Relaxed crystal structures

VSi (Fm-3m), no spin, relaxed in r2SCAN:
{"group": "Fm-3m", "cell": {"a": 4.87}, "sites": [["V", "4a", 0, 0, 0], ["Si", "4b", 0.5, 0.5, 0.5]]}

VAs (Fm-3m), no spin, relaxed in r2SCAN:
{"group": "Fm-3m", "cell": {"a": 5.011}, "sites": [["V", "4a", 0, 0, 0], ["As", "4b", 0.5, 0.5, 0.5]]}

VSe (Fm-3m), no spin, relaxed in r2SCAN:
{"group": "Fm-3m", "cell": {"a": 5.09}, "sites": [["V", "4a", 0, 0, 0], ["Se", "4b", 0.5, 0.5, 0.5]]}

Ta2V3C4 (C2/m), relaxed in LDA:
{"group": "C2/m", "cell": {"a": 9.735, "b": 2.97, "c": 7.216, "beta": 118.06}, "sites": [["Ta", "4i", 0.4016, 0, 0.6072], ["V", "2a", 0, 0, 0], ["V", "4i", 0.2131, 0, 0.8184], ["C", "4i", 0.1989, 0, 0.2925], ["C", "4i", 0.3957, 0, 0.0955]]}
